Relaxed surfaces of CsBeSi3P5 (C2/c)

Miller indices refer to the conventional cell with roughly a = 10.3 Å, b = 10.3 Å, c = 32.7 Å, beta = 94.5°. A slab's termination, or an adsorbate's site, needn't be the most stable one. Unless it was free, the lattice is the bulk crystal's, which may come from another functional.

A (11-1) slab (32 Be, 32 Cs, 160 P and 96 Si atoms), relaxed in r2SCAN with the first 136 atoms held:
320
Lattice="14.4964 0 0 -1.8121 33.0321 0 0 0 30.6789" pbc="T T F"
Si 0.002 12.188 12.472
Si 3.622 12.187 12.471
Si 7.25 12.188 12.472
Si 10.87 12.187 12.471
P 0 32.705 12.738
P 7.248 32.705 12.738
Cs 3.624 32.917 12.703
Cs 10.872 32.917 12.703
Si 0 20.976 12.858
Si 3.624 20.974 12.859
Si 7.248 20.976 12.858
Si 10.872 20.974 12.859
P 1.812 8.49 13.107
P 5.436 8.518 13.103
P 9.06 8.49 13.107
P 12.684 8.518 13.103
P 1.811 19.676 13.075
P 5.437 19.676 13.076
P 9.059 19.676 13.075
P 12.685 19.676 13.076
Si -0.016 7.159 13.329
Si 3.64 7.159 13.329
Si 7.232 7.159 13.329
Si 10.888 7.159 13.329
Si 1.796 28.856 13.383
Si 5.452 28.856 13.383
Si 9.044 28.856 13.383
Si 12.7 28.856 13.383
Cs -0.001 16.55 13.597
Cs 7.247 16.55 13.597
Cs 3.624 16.551 13.597
Cs 10.872 16.551 13.597
P 0 27.497 13.61
P 3.624 27.525 13.606
P 7.248 27.497 13.61
P 10.872 27.525 13.606
Cs 1.812 3.097 14.005
Cs 9.06 3.097 14.005
P 5.436 3.309 13.968
P 12.684 3.309 13.968
Si 1.814 23.822 14.205
Si 5.434 23.821 14.205
Si 9.062 23.822 14.205
Si 12.682 23.821 14.205
P 0.003 11.158 14.497
P 3.622 11.158 14.497
P 7.251 11.158 14.497
P 10.87 11.158 14.497
P 0 22.492 14.537
P 3.624 22.488 14.539
P 7.248 22.492 14.537
P 10.872 22.488 14.539
Be 1.812 9.973 14.694
Be 5.436 9.986 14.692
Be 9.06 9.973 14.694
Be 12.684 9.986 14.692
Si 0 31.706 14.743
Si 7.248 31.706 14.743
P 1.906 30.505 14.943
P 5.342 30.505 14.943
P 9.154 30.505 14.943
P 12.59 30.505 14.943
P 0.094 6.105 15.339
P 3.53 6.105 15.34
P 7.342 6.105 15.339
P 10.778 6.105 15.34
Si 5.436 4.905 15.54
Si 12.684 4.905 15.54
Be 0 26.625 15.59
Be 3.624 26.638 15.588
Be 7.248 26.625 15.59
Be 10.872 26.638 15.588
P 1.812 14.123 15.744
P 5.436 14.119 15.745
P 9.061 14.123 15.744
P 12.685 14.119 15.745
P 1.815 25.453 15.786
P 5.434 25.453 15.786
P 9.063 25.453 15.786
P 12.682 25.453 15.786
Si 0.002 12.789 16.078
Si 3.622 12.789 16.078
Si 7.25 12.789 16.078
Si 10.871 12.789 16.078
P 1.812 0.27 16.314
P 9.061 0.27 16.314
Cs 5.437 0.482 16.278
Cs 12.685 0.482 16.278
P 1.812 9.085 16.677
P 5.436 9.113 16.672
P 9.06 9.085 16.677
P 12.684 9.113 16.672
Cs 1.812 20.06 16.685
Cs 5.437 20.061 16.686
Cs 9.06 20.06 16.685
Cs 12.685 20.061 16.686
Si -0.016 7.755 16.899
Si 3.64 7.755 16.899
Si 7.232 7.755 16.899
Si 10.888 7.755 16.899
Si 1.796 29.451 16.954
Si 5.452 29.451 16.954
Si 9.044 29.451 16.954
Si 12.701 29.451 16.954
P -0.001 16.935 17.207
P 3.625 16.935 17.207
P 7.248 16.935 17.207
P 10.873 16.935 17.207
P 0 28.093 17.18
P 3.624 28.121 17.175
P 7.248 28.093 17.18
P 10.872 28.121 17.175
Si 1.812 15.637 17.424
Si 5.436 15.634 17.424
Si 9.061 15.637 17.424
Si 12.685 15.634 17.424
P 5.436 3.905 17.544
P 12.685 3.905 17.544
Cs 1.812 3.694 17.58
Cs 9.061 3.694 17.58
Si 1.814 24.423 17.811
Si 5.434 24.423 17.811
Si 9.062 24.423 17.811
Si 12.682 24.423 17.811
P 0 23.058 17.928
P 3.624 23.053 17.928
P 7.248 23.058 17.928
P 10.872 23.053 17.928
P 0.003 11.726 18.076
P 3.622 11.726 18.076
P 7.251 11.726 18.076
P 10.87 11.726 18.076
Be 1.812 10.556 18.271
Be 5.436 10.569 18.269
Be 9.06 10.556 18.271
Be 12.684 10.569 18.269
P -0.182 5.148 8.058
P 3.805 5.148 8.058
P 1.812 12.785 8.433
P 5.436 12.784 8.435
P 9.06 12.789 8.436
P 12.685 12.784 8.435
Cs 3.621 31.441 8.373
Cs 10.875 31.441 8.373
P 1.87 24.339 8.641
P 5.378 24.339 8.641
P 9.118 24.338 8.641
P 12.626 24.338 8.641
Be 0 25.195 8.918
Be 7.248 25.195 8.918
Be 3.624 25.5 8.884
Be 10.872 25.499 8.885
P 3.624 27.697 8.993
P 10.872 27.696 8.995
P -0.001 30.224 9.011
P 7.249 30.225 9.012
Si 5.59 4.687 9.138
Si 12.53 4.687 9.138
Si 0.003 11.704 9.166
Si 3.621 11.705 9.166
Si 7.248 11.729 9.189
Si 10.872 11.729 9.189
P 9.06 7.626 9.271
P 1.812 7.996 9.361
P 5.475 8.095 9.41
P 12.645 8.095 9.41
Cs 1.811 18.846 9.536
Cs 5.436 18.85 9.535
Cs 12.686 18.849 9.535
Cs 9.059 18.853 9.533
Cs 9.06 3.324 9.562
Si -0.058 6.739 9.644
Si 3.682 6.739 9.644
Si 7.069 6.574 9.837
Si 11.051 6.575 9.837
Si 1.616 28.569 9.781
Si 5.633 28.57 9.781
Si 8.863 28.569 9.782
Si 12.88 28.568 9.782
Cs 1.812 2.841 9.926
P 0 15.721 9.881
P 3.624 15.721 9.881
P 7.248 15.727 9.881
P 10.873 15.727 9.881
P 0 27.007 9.995
P 7.248 27.007 9.995
Si 5.437 14.44 10.144
Si 12.683 14.44 10.144
Si 1.812 14.435 10.152
Si 9.06 14.448 10.159
P 5.629 2.858 10.357
P 12.491 2.858 10.356
Si 1.83 23.256 10.539
Si 5.418 23.256 10.539
Si 9.078 23.256 10.539
Si 12.667 23.255 10.539
P 0 21.882 10.735
P 3.624 21.857 10.748
P 7.248 21.882 10.735
P 10.872 21.857 10.748
Be 9.06 9.135 11.005
P 0.007 10.484 10.988
P 3.617 10.484 10.988
P 7.281 10.457 10.972
P 10.84 10.457 10.972
Be 1.812 9.279 11.091
Be 5.445 9.351 11.12
Be 12.676 9.351 11.12
Si 0 30.937 11.328
Si 7.248 30.94 11.332
P 1.994 29.959 11.487
P 5.255 29.958 11.487
P 9.242 29.959 11.488
P 12.502 29.959 11.488
P 0.067 5.603 11.693
P 3.557 5.603 11.693
P 7.367 5.543 11.83
P 10.754 5.543 11.83
Si 5.456 4.385 12.036
Si 12.664 4.384 12.036
Be 0 26.049 12.002
Be 7.248 26.05 12.002
P 5.439 13.547 12.239
P 12.681 13.547 12.239
P 1.788 24.839 12.185
P 5.46 24.839 12.185
P 9.036 24.839 12.185
P 12.708 24.839 12.185
P 1.812 13.565 12.256
P 9.06 13.566 12.26
Be 3.624 25.855 12.316
Be 10.872 25.855 12.316
Si 0.025 32.217 18.249
Si 7.223 32.214 18.246
P 1.937 31.043 18.529
P 5.311 31.042 18.529
P 9.137 31.056 18.546
P 12.608 31.057 18.546
P 0.215 6.646 18.748
P 3.411 6.643 18.748
P 7.365 6.705 18.86
P 10.759 6.709 18.862
Si 5.394 5.679 18.98
Si 12.729 5.678 18.979
Be 0.006 27.262 19.171
Be 3.624 27.275 19.162
Be 7.242 27.262 19.171
Be 10.873 27.357 19.221
P 1.815 26.103 19.295
P 5.433 26.103 19.295
P 9.071 26.124 19.304
P 12.674 26.124 19.304
P 1.813 14.741 19.516
P 5.431 14.734 19.517
P 9.06 14.74 19.517
P 12.69 14.733 19.517
P 1.876 0.879 19.75
P 8.995 0.878 19.745
Si 0.01 13.339 19.692
Si 3.615 13.338 19.692
Si 7.247 13.346 19.685
Si 10.873 13.346 19.685
Si -0.001 22.14 20.03
Si 3.624 22.141 20.03
Si 7.249 22.14 20.03
Si 10.872 22.139 20.031
Cs 5.43 1.237 20.214
P 5.431 9.601 20.227
P 12.692 9.607 20.224
P 9.06 9.553 20.333
P 1.812 20.859 20.3
P 5.437 20.859 20.3
P 9.06 20.857 20.3
P 12.684 20.857 20.3
Si -0.167 8.08 20.402
Si 3.791 8.075 20.404
Cs 12.69 0.688 20.472
Si 7.21 8.243 20.519
Si 10.914 8.25 20.519
Si 1.818 29.879 20.525
Si 5.431 29.878 20.525
P 1.813 9.292 20.58
Si 8.968 29.943 20.565
Si 12.777 29.944 20.566
Cs 0 17.691 20.757
Cs 3.624 17.692 20.757
Cs 7.248 17.687 20.757
Cs 10.873 17.687 20.757
P 0.028 28.547 20.87
P 7.22 28.546 20.871
P 3.624 28.568 20.855
P 10.872 28.725 20.915
Si 1.814 24.856 21.105
Si 5.435 24.856 21.105
Si 9.062 24.858 21.101
Si 12.683 24.858 21.102
Be 5.418 11.407 21.342
Be 12.703 11.41 21.343
Si 0.258 32.393 21.279
Si 6.991 32.395 21.277
P 4.989 6.173 21.363
P 13.135 6.187 21.364
Be 1.813 11.276 21.359
Be 9.06 11.407 21.362
Cs 9.102 4.445 21.591
P 0.035 12.362 21.646
P 3.591 12.361 21.646
P 7.238 12.399 21.658
P 10.882 12.4 21.658
P -0.001 23.753 21.782
P 3.624 23.752 21.788
P 7.25 23.754 21.782
P 10.872 23.755 21.786
Cs 1.798 4.758 21.862
P 2.059 31.465 22.154
P 5.193 31.465 22.154
P 6.754 6.95 22.278
P 11.378 6.974 22.286
P -1.367 31.401 22.279
P 8.613 31.402 22.278

A (021) slab (24 Be, 24 Cs, 120 P and 72 Si atoms), relaxed in r2SCAN with the first 106 atoms held:
240
Lattice="10.2505 0 0 2.5624 32.9824 0 0 0 31.5689" pbc="T T F"
Si 3.203 20.162 12.455
P 4.55 29.313 12.531
P 5.832 4.885 12.579
P 0.574 4.86 12.709
P 9.544 29.297 12.662
Si 7.047 14.018 12.785
Si 5.756 22.717 12.844
Si 10.901 22.713 12.869
P 12.173 31.809 12.991
Cs 7.046 32.021 13.023
P 3.201 7.585 13.069
P 8.33 7.556 13.068
Be 3.203 25.235 13.253
Be 8.328 25.235 13.253
P 5.768 9.903 13.434
P 10.889 9.93 13.441
Cs 7.047 18.448 13.482
P 1.922 18.66 13.516
Si 10.901 27.756 13.637
Si 4.484 3.471 13.721
Si 5.756 27.752 13.662
P 3.137 12.623 13.796
P 9.543 21.173 13.844
P 8.395 12.606 13.928
P 4.55 21.156 13.975
Si 1.932 6.027 14.11
Si 7.037 6.023 14.135
Si 3.203 30.307 14.051
P 5.765 15.118 14.256
Cs 10.891 15.331 14.29
P 7.049 23.849 14.33
P 1.92 23.876 14.338
Be 4.485 8.544 14.519
Be 9.61 8.544 14.519
Cs 0.641 1.758 14.749
P 4.486 26.194 14.703
P 9.608 26.223 14.704
P 5.765 1.97 14.781
Si 1.932 11.062 14.928
Si 7.037 11.066 14.902
Si 10.891 19.761 14.986
P 8.395 4.482 15.109
P 7.114 28.919 15.062
P 3.137 4.466 15.241
P 12.106 28.894 15.193
Si 4.485 13.617 15.317
Si 3.19 22.318 15.378
Si 8.341 22.315 15.398
P 4.484 31.411 15.521
P 0.639 7.159 15.596
P 5.768 7.186 15.604
Cs 9.61 31.623 15.555
Be 5.766 24.823 15.782
Be 10.891 24.85 15.787
P 3.201 9.503 15.969
P 8.33 9.532 15.969
Cs 4.485 18.05 16.014
P 9.609 18.262 16.048
Si 3.216 27.357 16.171
Si 8.316 27.354 16.191
Si 7.047 3.071 16.252
P 10.825 12.229 16.328
P 6.981 20.779 16.376
P 5.832 12.204 16.458
P 1.988 20.754 16.507
Si 4.497 5.628 16.644
Si 5.766 29.912 16.583
Si 9.597 5.625 16.664
P 3.204 14.721 16.787
Cs 8.328 14.932 16.821
P 4.483 23.45 16.865
P 9.612 23.479 16.866
Be 1.922 8.133 17.048
Be 7.047 8.159 17.052
P 7.045 25.796 17.231
P 12.174 25.824 17.239
Cs 3.203 1.359 17.28
P 8.329 1.572 17.313
Si 4.472 10.667 17.437
Si 9.623 10.664 17.456
Si 8.328 19.365 17.518
P 0.707 4.088 17.642
P 9.676 28.516 17.594
P 4.418 28.5 17.725
P 5.699 4.063 17.772
Si 1.922 13.221 17.848
Si 5.776 21.917 17.932
Si 10.881 21.921 17.907
P 3.205 6.76 18.131
P 8.327 6.788 18.132
P 7.048 31.013 18.054
Cs 12.172 31.224 18.086
Be 3.203 24.438 18.316
Be 8.328 24.438 18.316
P 5.764 9.134 18.504
P 10.893 9.106 18.497
Cs 1.922 17.651 18.545
P 7.048 17.864 18.578
Si 5.776 26.959 18.7
Si 10.881 26.956 18.725
Si 9.61 2.675 18.784
P 8.263 11.826 18.859
P 4.418 20.376 18.907
P 3.27 11.81 18.991
P 9.676 20.36 19.038
Si 8.328 29.511 19.114
Cs 5.636 13.819 7.189
Cs 2.002 21.322 7.492
P 6.029 10.557 8.248
P 10.286 11.155 8.461
P 7.28 20.221 8.488
Si 5.558 28.984 8.554
P 8.744 12.757 8.717
P 2.259 13.699 8.685
P 8.758 21.636 8.709
Si 8.956 30.676 8.825
P 4.969 22.607 8.936
Si 1.821 6.769 8.992
P 11.039 15.117 8.955
Be 3.197 25.914 9.018
P 12.1 24.467 9.126
Cs 5.474 2.633 9.213
P 6.579 24.155 9.18
Si 10.493 5.097 9.261
Si 10.319 28.878 9.33
Si 7.789 7.796 9.436
Be 9.534 9.397 9.593
Be 4.793 9.711 9.649
P 9.508 26.873 9.568
P 0.703 3.032 9.659
P 4.631 27.162 9.708
Si 7.057 11.611 9.827
P 7.233 29.508 9.847
P 8.37 5.559 9.917
P 3.355 5.36 10.031
Si 1.597 11.916 9.959
P 12.297 29.648 9.975
Cs 3.959 32.562 9.997
Si 5.721 20.776 10.091
P 9.752 32.184 10.331
Si 9.525 14.123 10.377
Si 8.088 22.986 10.44
Si 3.258 23.259 10.383
P 0.664 8.034 10.54
P 5.754 7.988 10.45
Cs 10.072 18.53 10.591
Be 10.895 25.562 10.626
Be 5.786 25.569 10.717
P 3.139 10.417 10.818
P 4.334 19.183 10.759
P 8.308 10.248 11.078
Si 8.353 28.045 11.134
Si 2.081 3.927 11.214
P 5.75 12.975 11.191
Si 3.182 28.111 11.186
P 1.887 21.623 11.285
P 8.217 15.489 11.538
Cs 3.628 15.854 11.509
Si 10.932 30.743 11.516
Si 4.521 6.446 11.599
Si 9.667 6.489 11.601
P 10.939 12.997 11.674
P 7.119 21.427 11.693
P 9.567 24.199 11.734
P 4.501 24.328 11.888
Cs 8.238 2.206 12.028
Be 7.016 8.904 12.047
Be 1.944 8.994 11.969
P 3.262 2.336 12.226
P 12.134 26.548 12.158
P 7.031 26.565 12.194
Si 4.492 11.482 12.352
Si 9.579 11.432 12.466
Si 1.854 5.285 19.117
Si 7.075 5.195 19.199
P 10.966 14.347 19.353
P 1.919 23.033 19.365
P 6.987 23.1 19.356
Be 9.564 7.804 19.539
Be 4.511 7.677 19.594
Cs 5.669 14.565 19.592
P 9.72 25.323 19.588
P 3.199 3.682 19.879
P 4.531 25.456 19.86
P 12.249 28.245 19.878
P 0.509 1.189 20.03
Si 1.975 10.211 19.989
Si 7.066 10.256 19.956
Cs 6.304 0.791 20.117
Si 5.848 19.036 20.065
Si 9.781 12.75 20.349
P 7.065 27.941 20.339
P 8.337 3.74 20.384
Si 8.234 21.554 20.392
P 0.627 6.507 20.549
Si 3.216 21.549 20.484
P 5.705 6.224 20.711
Be 10.891 24.038 20.757
P 9.485 30.423 20.837
Be 5.863 24.009 20.945
P 8.249 8.695 21.014
Si 3.106 26.754 21.087
Cs 5.116 31.127 21.133
Si 1.794 2.568 21.197
P 3.322 8.713 21.151
P 4.383 17.735 21.225
Si 8.527 26.254 21.165
P 11.008 11.263 21.538
Si 10.89 28.846 21.529
Si 4.201 4.701 21.569
Cs 9.268 17.391 21.552
P 7.039 20.126 21.649
P 5.821 11.227 21.668
Si 9.592 5.147 21.776
Be 2.202 7.03 21.809
P 1.698 20.286 21.781
P 9.336 22.965 21.766
P 8.47 13.715 21.917
P 4.317 22.86 21.956
Be 7.095 7.171 22.064
Si 5.318 9.047 22.234
Si 3.805 19.589 22.209
P 11.853 25.473 22.195
Si 7.957 11.654 22.292
P 7.662 24.444 22.288
Cs 2.816 13.916 22.382
P 3.305 1.554 22.607
Si 9.435 9.891 22.584
Be 2.401 23.549 22.729
P 10.182 26.945 22.681
P 4.847 2.901 22.818
P 3.725 28.095 22.821
P 1.035 3.946 22.868
P 2.687 5.447 23.135
Si 5.397 21.082 23.059
P 12.446 29.473 23.091
Si 11.118 21.988 23.158
P 8.511 6.236 23.299
Cs 6.885 27.104 24.375
Cs 8.154 3.034 24.486

A (11-1) slab (16 Be, 16 Cs, 80 P and 48 Si atoms), relaxed in r2SCAN with the first 62 atoms held:
160
Lattice="7.2482 0 0 -1.8121 33.0321 0 0 0 30.2824" pbc="T T F"
Si 0.002 12.188 12.472
Si 3.622 12.187 12.471
P 0 32.705 12.738
Cs 3.624 32.917 12.703
Si 0 20.976 12.858
Si 3.624 20.974 12.859
P 1.812 8.49 13.107
P 5.436 8.518 13.103
P 1.811 19.676 13.075
P 5.437 19.676 13.076
Si -0.016 7.159 13.329
Si 3.64 7.159 13.329
Si 1.796 28.856 13.383
Si 5.452 28.856 13.383
Cs -0.001 16.55 13.597
Cs 3.624 16.551 13.597
P 0 27.497 13.61
P 3.624 27.525 13.606
Cs 1.812 3.097 14.005
P 5.436 3.309 13.968
Si 1.814 23.822 14.205
Si 5.434 23.821 14.205
P 0.003 11.158 14.497
P 3.622 11.158 14.497
P 0 22.492 14.537
P 3.624 22.488 14.539
Be 1.812 9.973 14.694
Be 5.436 9.986 14.692
Si 0 31.706 14.743
P 1.906 30.505 14.943
P 5.342 30.505 14.943
P 0.094 6.105 15.339
P 3.53 6.105 15.34
Si 5.436 4.905 15.54
Be 0 26.625 15.59
Be 3.624 26.638 15.588
P 1.812 14.123 15.744
P 5.436 14.119 15.745
P 1.815 25.453 15.786
P 5.434 25.453 15.786
Si 0.002 12.789 16.078
Si 3.622 12.789 16.078
P 1.812 0.27 16.314
Cs 5.437 0.482 16.278
P 1.812 9.085 16.677
P 5.436 9.113 16.672
Cs 1.812 20.06 16.685
Cs 5.437 20.061 16.686
Si -0.016 7.755 16.899
Si 3.64 7.755 16.899
Si 1.796 29.451 16.954
Si 5.452 29.451 16.954
P -0.001 16.935 17.207
P 3.625 16.935 17.207
P 0 28.093 17.18
P 3.624 28.121 17.175
Si 1.812 15.637 17.424
Si 5.436 15.634 17.424
P 5.436 3.905 17.544
Cs 1.812 3.694 17.58
Si 1.814 24.423 17.811
Si 5.434 24.423 17.811
P -0.088 5.148 8.067
P 3.712 5.148 8.067
Cs 3.624 31.354 8.258
P 1.812 12.796 8.442
P 5.436 12.794 8.445
P 1.868 24.332 8.638
P 5.379 24.332 8.638
Be -0.001 25.189 8.916
Be 3.623 25.488 8.883
Si 5.436 4.213 8.996
P 3.623 27.685 9.003
P -0.001 30.219 9.011
Si 0.001 11.712 9.155
Si 3.623 11.712 9.155
P 1.812 7.964 9.393
P 5.436 8.059 9.41
Cs 1.811 18.838 9.527
Cs 5.437 18.838 9.528
Si -0.041 6.696 9.729
Si 3.665 6.696 9.729
Si 1.615 28.564 9.786
Si 5.632 28.564 9.786
P 0 15.729 9.915
P 3.624 15.729 9.915
Cs 1.812 2.667 10.041
P -0.001 27.002 9.995
Si 1.812 14.436 10.158
Si 5.436 14.436 10.155
P 5.436 2.693 10.536
Si 1.829 23.254 10.539
Si 5.418 23.254 10.539
P 0 21.88 10.735
P 3.624 21.855 10.748
P 0.007 10.493 10.987
P 3.617 10.493 10.986
Be 1.812 9.294 11.087
Be 5.436 9.344 11.107
Si 0 30.936 11.327
P 1.995 29.96 11.487
P 5.253 29.959 11.487
P 0.101 5.56 11.744
P 3.524 5.561 11.744
Si 5.436 4.396 12.032
Be 0 26.047 12.003
P 1.789 24.838 12.184
P 5.459 24.837 12.184
P 1.812 13.562 12.267
P 5.436 13.553 12.261
Be 3.624 25.854 12.315
Be 1.812 10.756 17.968
P 3.624 23.049 18.016
P 0 23.058 18.022
P -0.023 11.773 18.098
P 3.648 11.773 18.098
Be 5.436 10.564 18.279
Si 0 32.215 18.25
P 1.913 31.05 18.538
P 5.336 31.05 18.538
P 0.183 6.651 18.796
P 3.442 6.651 18.796
Si 5.437 5.675 18.956
Be 0 27.267 19.175
Be 3.624 27.317 19.196
P 1.819 26.118 19.296
P 5.429 26.118 19.296
P 5.437 14.731 19.547
P 1.813 14.756 19.535
P 1.812 0.885 19.747
Si 0.018 13.357 19.743
Si 3.607 13.357 19.743
Si 0 22.175 20.127
Si 3.624 22.174 20.125
Cs 5.436 0.911 20.241
P 5.437 9.609 20.288
P 1.812 20.882 20.367
P 5.436 20.882 20.368
Si -0.196 8.047 20.497
Si 3.821 8.047 20.496
Si 1.772 29.914 20.553
Si 5.477 29.914 20.553
Cs 0 17.773 20.754
Cs 3.625 17.773 20.755
P 0 28.552 20.873
P 3.624 28.646 20.889
Si 1.813 24.899 21.128
Si 5.435 24.899 21.128
P 5.437 6.391 21.272
P 1.813 8.925 21.279
Si 0 32.398 21.287
Be 1.813 11.122 21.4
Be 5.437 11.421 21.367
P 0.058 12.279 21.644
P 3.568 12.279 21.644
P 0 23.816 21.837
P 3.624 23.815 21.84
Cs 1.813 5.257 22.025
P -1.724 31.463 22.216
P 1.724 31.463 22.216

A (021) slab (24 Be, 24 Cs, 120 P and 72 Si atoms), relaxed in r2SCAN with the first 103 atoms held:
240
Lattice="10.2505 0 0 2.5624 32.9824 0 0 0 31.3849" pbc="T T F"
P 3.27 11.81 12.478
P 9.676 20.36 12.526
Si 8.328 29.511 12.601
Si 1.912 5.227 12.685
Si 7.057 5.23 12.66
P 10.891 14.322 12.806
Cs 5.766 14.535 12.84
P 1.924 23.052 12.88
P 7.045 23.08 12.888
Be 4.485 7.748 13.069
Be 9.61 7.748 13.069
Cs 5.767 0.962 13.299
P 0.64 1.173 13.331
P 4.483 25.426 13.254
P 9.612 25.398 13.253
Si 1.912 10.269 13.453
Si 7.057 10.265 13.478
Si 5.766 18.965 13.536
P 12.239 28.123 13.613
P 3.269 3.686 13.66
P 6.981 28.098 13.743
P 8.263 3.67 13.791
Si 9.61 12.821 13.867
Si 3.216 21.519 13.948
Si 8.316 21.522 13.929
P 5.764 6.362 14.146
P 9.609 30.614 14.071
Cs 4.485 30.827 14.105
P 0.642 6.39 14.154
Be 10.891 24.027 14.333
Be 5.766 24.053 14.337
P 3.205 8.736 14.52
P 8.327 8.707 14.519
Cs 9.611 17.254 14.564
P 4.484 17.465 14.598
Si 3.19 26.558 14.741
Si 8.341 26.561 14.721
Si 1.922 2.274 14.802
P 5.7 11.432 14.878
P 1.856 19.982 14.927
P 10.957 11.407 15.009
P 7.113 19.957 15.057
Si 10.891 29.115 15.133
Si 4.472 4.829 15.214
Si 9.623 4.832 15.194
P 8.329 13.924 15.337
Cs 3.202 14.136 15.371
P 4.486 22.683 15.416
P 9.608 22.654 15.415
Be 7.047 7.336 15.598
Be 1.922 7.363 15.603
Cs 8.328 0.563 15.83
P 7.049 25.027 15.789
P 12.171 25 15.781
P 3.204 0.775 15.864
Si 4.497 9.868 16.006
Si 9.597 9.871 15.987
Si 3.203 18.569 16.068
P 4.55 27.72 16.144
P 5.832 3.292 16.192
P 0.574 3.267 16.323
P 9.544 27.704 16.275
Si 7.047 12.425 16.399
Si 5.756 21.124 16.457
Si 10.901 21.12 16.482
P 12.173 30.216 16.604
Cs 7.046 30.428 16.636
P 3.201 5.992 16.682
P 8.33 5.963 16.681
Be 3.203 23.642 16.866
Be 8.328 23.642 16.866
P 5.768 8.31 17.047
P 10.889 8.337 17.055
Cs 7.047 16.855 17.095
P 1.922 17.068 17.129
Si 10.901 26.163 17.25
Si 4.484 1.879 17.334
Si 5.756 26.159 17.275
P 3.137 11.03 17.409
P 8.395 11.013 17.541
P 9.543 19.58 17.457
P 4.55 19.563 17.589
Si 1.932 4.434 17.723
Si 7.037 4.43 17.748
Si 3.203 28.715 17.664
P 5.765 13.526 17.869
Cs 10.891 13.738 17.903
P 7.049 22.256 17.943
P 1.92 22.283 17.951
Be 4.485 6.951 18.132
Be 9.61 6.951 18.132
P 4.486 24.601 18.316
P 9.608 24.63 18.317
Cs 0.641 0.165 18.362
P 5.765 0.377 18.394
Si 1.932 9.469 18.541
Si 7.037 9.473 18.516
Si 10.891 18.168 18.599
P 8.395 2.889 18.723
P 7.114 27.326 18.676
P 12.106 27.301 18.806
P 3.137 2.873 18.854
Si 4.485 12.024 18.93
Cs 9.778 29.206 6.938
Cs 0.839 5.105 6.997
P 9.451 25.976 8.092
P 5.003 26.744 8.249
P 5.555 2.784 8.258
Si 7.419 10.99 8.273
P 4.071 4.191 8.499
P 6.657 28.246 8.522
Si 3.993 13.088 8.614
P 2.822 29.314 8.589
P 7.835 5.157 8.728
Si 8.481 22.313 8.802
P 4.366 30.664 8.81
P 6.214 6.706 8.987
Cs 4.861 18.176 8.993
P 10.258 7.776 9.074
Si 2.535 11.373 9.143
Si 9.974 20.563 9.08
Si 2.365 23.156 9.16
Be 10.851 25.008 9.324
P 3.289 9.358 9.397
P 9.472 18.501 9.458
P 8.547 9.24 9.626
P 5.789 11.791 9.567
Be 5.487 25.166 9.573
Si 8.344 27.049 9.615
P 1.86 20.974 9.712
P 10.799 12.14 9.779
Cs 8.739 14.987 9.842
P 6.917 20.92 9.839
Si 3.485 27.498 9.805
Si 7.093 3.318 9.886
P 3.204 14.596 10.132
Si 4.707 5.526 10.248
Si 9.428 5.934 10.202
P 4.367 23.485 10.228
Si 5.889 29.627 10.185
Cs 2.623 1.102 10.275
Be 1.793 8.204 10.442
P 9.683 23.496 10.376
P 8.469 1.73 10.573
Be 7.02 8.04 10.57
P 12.237 25.969 10.674
P 7.062 25.679 10.835
Si 4.49 10.549 10.93
P 0.671 4.282 11.007
Si 9.682 10.598 11.033
Si 8.155 19.446 11.032
P 9.603 28.452 11.002
Si 1.901 13.246 11.329
Cs 11.672 31.387 11.3
Si 10.869 21.936 11.431
Si 5.709 21.985 11.388
P 7.179 30.998 11.357
P 5.689 3.963 11.488
P 3.179 6.738 11.502
P 4.489 28.505 11.503
P 8.242 6.853 11.789
Cs 2.018 17.657 11.793
Be 8.371 24.385 11.849
Be 3.176 24.513 11.79
P 5.785 9.079 12.014
P 10.946 9.077 12.047
P 6.978 17.842 12.031
Si 9.644 2.749 12.198
Si 10.863 26.992 12.185
P 8.258 11.819 12.312
Si 5.832 26.903 12.265
P 4.396 20.396 12.364
Si 8.362 20.757 18.922
Si 3.198 20.705 19.033
P 0.646 5.55 19.182
P 5.802 5.63 19.239
P 4.414 29.854 19.165
Be 10.925 23.285 19.339
Be 5.746 23.193 19.419
Cs 9.703 30.022 19.354
P 3.185 7.866 19.475
P 8.353 7.99 19.614
P 10.826 10.746 19.719
P 7.004 19.191 19.712
P 9.725 16.697 19.847
Si 3.17 25.739 19.785
Si 8.273 25.7 19.782
Si 6.93 1.551 19.869
Cs 3.982 16.261 19.919
P 5.777 10.553 20.099
Si 4.51 4.056 20.243
P 1.94 19.209 20.191
Si 5.609 28.269 20.168
Si 9.591 4.06 20.284
P 9.637 21.942 20.31
Be 1.943 6.552 20.567
P 4.553 21.766 20.568
Be 7.059 6.664 20.742
P 3.364 12.893 20.722
Cs 7.863 13.69 20.813
P 7.03 24.157 20.848
Si 9.718 9.252 20.932
P 1.935 24.201 20.936
Si 4.416 8.887 21.024
Si 8.405 18.054 21.015
P 8.281 0.178 21.052
P 4.349 26.819 21.348
P 5.729 2.622 21.449
Si 1.928 11.32 21.383
Si 6.086 20.256 21.435
Cs 6.151 32.805 21.373
P 9.571 26.635 21.461
P 0.672 2.628 21.561
Si 10.88 20.565 21.555
P 3.134 5.12 21.693
P 8.47 5.359 21.747
Be 2.897 22.474 21.73
P 6.979 29.191 21.716
Be 8.4 22.781 21.791
Si 8.829 2.026 22.042
P 0.969 7.928 22.002
Si 10.151 24.394 21.951
Si 7.452 27.125 22.11
Cs 12.431 29.38 22.162
P 5.912 7.782 22.265
Be 4.581 6.326 22.396
P 6.86 17.023 22.371
Si 5.892 25.436 22.395
P 2.639 9.411 22.516
Be 10.354 6.007 22.596
P 9.033 10.633 22.619
P 5.382 18.445 22.646
P 9.194 19.427 22.665
Si 7.32 3.622 22.856
P 10.596 11.979 22.9
P 7.649 21.034 22.921
Si 1.442 4.245 22.996
P 1.679 21.608 23.134
Cs 5.565 11.015 23.79
Cs 2.04 18.337 24.179
